Relaxed structures from a DFT study of CH2C(N)CH2O adsorbed on Cu(111)

They can include metastable forms and reference structures, such as a clean host or a free molecule. Learned potentials proposed many of the starting structures, and made any amorphous part.

A slab (C3Cu64H4NO), relaxed in rev-vdW-DF2 with the first 32 atoms held:
73
Lattice="10.2041 0 0 -5.102 8.837 0 0 0 22.5" pbc="T T F"
Cu 1.276 0.736 6
Cu 3.826 0.736 6
Cu 6.378 0.736 6
Cu 8.929 0.736 6
Cu 0 2.946 6
Cu 2.551 2.946 6
Cu 5.102 2.946 6
Cu 7.653 2.946 6
Cu -1.276 5.155 6
Cu 1.275 5.155 6
Cu 3.826 5.155 6
Cu 6.378 5.155 6
Cu -2.551 7.364 6
Cu 0 7.364 6
Cu 2.551 7.364 6
Cu 5.102 7.364 6
Cu 0 0 8.083
Cu 2.551 0 8.083
Cu 5.102 0 8.083
Cu 7.653 0 8.083
Cu -1.276 2.209 8.083
Cu 1.275 2.209 8.083
Cu 3.826 2.209 8.083
Cu 6.378 2.209 8.083
Cu -2.551 4.418 8.083
Cu 0 4.418 8.083
Cu 2.551 4.418 8.083
Cu 5.102 4.418 8.083
Cu -3.827 6.628 8.083
Cu -1.276 6.628 8.083
Cu 1.276 6.628 8.083
Cu 3.826 6.628 8.083
Cu 5.073 1.487 10.129
Cu -1.301 3.692 10.14
Cu 1.263 3.691 10.144
Cu -0.015 5.91 10.14
Cu -3.831 8.12 10.14
Cu 3.79 8.118 10.126
Cu -0.02 1.476 10.154
Cu 2.521 1.485 10.158
Cu 7.642 1.473 10.156
Cu 3.803 3.726 10.188
Cu 6.347 3.71 10.162
Cu -2.576 5.91 10.168
Cu 2.547 5.905 10.177
Cu 5.081 5.901 10.161
Cu -1.322 8.108 10.176
Cu 1.269 8.102 10.166
Cu 5.101 7.471 12.073
Cu 3.795 0.755 12.209
Cu 6.332 0.761 12.197
Cu 5.069 2.926 12.208
Cu 7.631 2.943 12.189
Cu -0.016 2.979 12.192
Cu 2.523 2.951 12.205
Cu -1.256 5.142 12.179
Cu 1.226 5.144 12.183
Cu 6.37 5.088 12.236
Cu -0.027 7.381 12.192
Cu 1.247 0.793 12.257
Cu 8.919 0.806 12.251
Cu -2.537 7.397 12.301
Cu 2.464 7.401 12.295
Cu 3.801 5.098 12.367
N 3.804 6.658 13.508
O -3.323 6.249 13.758
C 4.741 7.356 14.165
C 4.737 8.798 14.188
H 8.839 0.425 14.289
H 0.401 0.466 14.784
C 5.943 6.622 14.767
H 5.58 5.715 15.279
H -3.752 7.274 15.496

A slab (C3Cu64H4NO), relaxed in rev-vdW-DF2 with the first 32 atoms held:
73
Lattice="10.2041 0 0 -5.102 8.837 0 0 0 22.5" pbc="T T F"
Cu 1.276 0.736 6
Cu 3.826 0.736 6
Cu 6.378 0.736 6
Cu 8.929 0.736 6
Cu 0 2.946 6
Cu 2.551 2.946 6
Cu 5.102 2.946 6
Cu 7.653 2.946 6
Cu -1.276 5.155 6
Cu 1.275 5.155 6
Cu 3.826 5.155 6
Cu 6.378 5.155 6
Cu -2.551 7.364 6
Cu 0 7.364 6
Cu 2.551 7.364 6
Cu 5.102 7.364 6
Cu 0 0 8.083
Cu 2.551 0 8.083
Cu 5.102 0 8.083
Cu 7.653 0 8.083
Cu -1.276 2.209 8.083
Cu 1.275 2.209 8.083
Cu 3.826 2.209 8.083
Cu 6.378 2.209 8.083
Cu -2.551 4.418 8.083
Cu 0 4.418 8.083
Cu 2.551 4.418 8.083
Cu 5.102 4.418 8.083
Cu -3.827 6.628 8.083
Cu -1.276 6.628 8.083
Cu 1.276 6.628 8.083
Cu 3.826 6.628 8.083
Cu -0.021 1.482 10.145
Cu 2.525 1.479 10.14
Cu 1.253 3.689 10.144
Cu 6.35 3.681 10.143
Cu -2.558 5.917 10.11
Cu -0.029 5.901 10.145
Cu 2.545 5.891 10.15
Cu -1.305 8.117 10.144
Cu 1.252 8.119 10.117
Cu 5.074 1.512 10.174
Cu 7.632 1.498 10.161
Cu -1.318 3.702 10.189
Cu 3.819 3.694 10.206
Cu 5.077 5.901 10.159
Cu -3.859 8.09 10.207
Cu 3.819 8.097 10.163
Cu 6.442 5.211 12.075
Cu 1.25 0.743 12.22
Cu 3.782 0.744 12.195
Cu 6.341 0.709 12.179
Cu 8.911 0.748 12.191
Cu -0.019 2.944 12.205
Cu 2.499 2.934 12.211
Cu 1.236 5.153 12.184
Cu -0.011 7.398 12.181
Cu 2.477 7.398 12.169
Cu 7.646 2.908 12.299
Cu 3.738 5.145 12.252
Cu -1.258 5.216 12.252
Cu -2.529 7.382 12.263
Cu 5.084 7.396 12.309
Cu 5.022 2.911 12.381
N 6.352 3.693 13.55
O 4.46 6.174 13.784
C 6.489 4.865 14.174
C -2.46 5.592 14.162
H -1.563 4.957 14.291
H -2.408 6.515 14.748
C 5.261 5.547 14.784
H 4.659 4.781 15.303
H 5.581 6.312 15.512

A slab (C3Cu64H4NO), relaxed in rev-vdW-DF2 with the first 32 atoms held:
73
Lattice="10.2041 0 0 -5.102 8.837 0 0 0 22.5" pbc="T T F"
Cu 1.276 0.736 6
Cu 3.826 0.736 6
Cu 6.378 0.736 6
Cu 8.929 0.736 6
Cu 0 2.946 6
Cu 2.551 2.946 6
Cu 5.102 2.946 6
Cu 7.653 2.946 6
Cu -1.276 5.155 6
Cu 1.275 5.155 6
Cu 3.826 5.155 6
Cu 6.378 5.155 6
Cu -2.551 7.364 6
Cu 0 7.364 6
Cu 2.551 7.364 6
Cu 5.102 7.364 6
Cu 0 0 8.083
Cu 2.551 0 8.083
Cu 5.102 0 8.083
Cu 7.653 0 8.083
Cu -1.276 2.209 8.083
Cu 1.275 2.209 8.083
Cu 3.826 2.209 8.083
Cu 6.378 2.209 8.083
Cu -2.551 4.418 8.083
Cu 0 4.418 8.083
Cu 2.551 4.418 8.083
Cu 5.102 4.418 8.083
Cu -3.827 6.628 8.083
Cu -1.276 6.628 8.083
Cu 1.276 6.628 8.083
Cu 3.826 6.628 8.083
Cu -0.017 1.483 10.14
Cu 2.545 1.487 10.136
Cu 7.626 1.485 10.131
Cu -1.297 3.702 10.142
Cu 1.264 3.697 10.141
Cu -0.038 5.913 10.131
Cu -1.291 8.111 10.123
Cu 5.085 1.51 10.165
Cu 3.812 3.696 10.16
Cu 6.346 3.715 10.181
Cu -2.604 5.893 10.176
Cu 2.538 5.908 10.163
Cu 5.085 5.891 10.208
Cu -3.855 8.109 10.151
Cu 1.271 8.102 10.162
Cu 3.799 8.102 10.159
Cu 3.804 0.734 12.185
Cu 6.367 0.731 12.193
Cu 1.276 0.787 12.191
Cu 8.91 0.793 12.176
Cu 2.485 2.929 12.19
Cu 7.665 2.937 12.166
Cu -0.027 2.964 12.211
Cu 3.643 5.146 12.233
Cu -1.297 5.178 12.212
Cu 1.172 5.161 12.177
Cu -2.537 7.405 12.191
Cu -0.034 7.386 12.203
Cu 5.157 7.481 12.184
Cu 5.131 2.861 12.302
Cu 2.466 7.383 12.305
Cu 6.446 5.208 12.382
N 4.748 4.247 13.518
O 4.006 6.998 13.682
C 5.407 5.11 14.314
H 7.259 4.018 14.569
C 6.788 5.004 14.585
C 4.604 6.324 14.781
H -2.918 5.776 15.174
H 5.258 7.023 15.33
H 3.814 5.96 15.465

A slab (C3Cu64H4NO), relaxed in rev-vdW-DF2 with the first 32 atoms held:
73
Lattice="10.2041 0 0 -5.102 8.837 0 0 0 22.5" pbc="T T F"
Cu 1.276 0.736 6
Cu 3.826 0.736 6
Cu 6.378 0.736 6
Cu 8.929 0.736 6
Cu 0 2.946 6
Cu 2.551 2.946 6
Cu 5.102 2.946 6
Cu 7.653 2.946 6
Cu -1.276 5.155 6
Cu 1.275 5.155 6
Cu 3.826 5.155 6
Cu 6.378 5.155 6
Cu -2.551 7.364 6
Cu 0 7.364 6
Cu 2.551 7.364 6
Cu 5.102 7.364 6
Cu 0 0 8.083
Cu 2.551 0 8.083
Cu 5.102 0 8.083
Cu 7.653 0 8.083
Cu -1.276 2.209 8.083
Cu 1.275 2.209 8.083
Cu 3.826 2.209 8.083
Cu 6.378 2.209 8.083
Cu -2.551 4.418 8.083
Cu 0 4.418 8.083
Cu 2.551 4.418 8.083
Cu 5.102 4.418 8.083
Cu -3.827 6.628 8.083
Cu -1.276 6.628 8.083
Cu 1.276 6.628 8.083
Cu 3.826 6.628 8.083
Cu 2.535 1.492 10.134
Cu 5.083 1.491 10.128
Cu -1.299 3.691 10.142
Cu 1.259 3.687 10.145
Cu -0.016 5.909 10.138
Cu 5.083 5.893 10.15
Cu -3.836 8.121 10.133
Cu 3.785 8.127 10.132
Cu -0.034 1.474 10.164
Cu 7.652 1.47 10.174
Cu 3.807 3.724 10.187
Cu 6.356 3.713 10.176
Cu -2.581 5.91 10.176
Cu 2.546 5.902 10.166
Cu -1.326 8.109 10.172
Cu 1.262 8.104 10.156
Cu 5.098 7.46 12.055
Cu 1.285 0.808 12.183
Cu 3.81 0.764 12.204
Cu 6.34 0.761 12.191
Cu 5.081 2.929 12.211
Cu 7.642 2.943 12.203
Cu -0.013 2.974 12.206
Cu 2.533 2.96 12.201
Cu -1.264 5.144 12.18
Cu 1.22 5.14 12.18
Cu -0.045 7.381 12.187
Cu 6.365 5.098 12.276
Cu -2.55 7.419 12.303
Cu 2.431 7.391 12.254
Cu 8.959 0.796 12.372
Cu 3.809 5.096 12.354
N 3.78 6.671 13.454
O -3.43 6.366 13.762
C 4.59 7.458 14.171
C 9.404 0.023 14.359
H 8.347 0.266 14.538
C 5.88 6.86 14.755
H -0.103 0.6 14.972
H -3.804 7.633 15.345
H 5.595 6.029 15.426
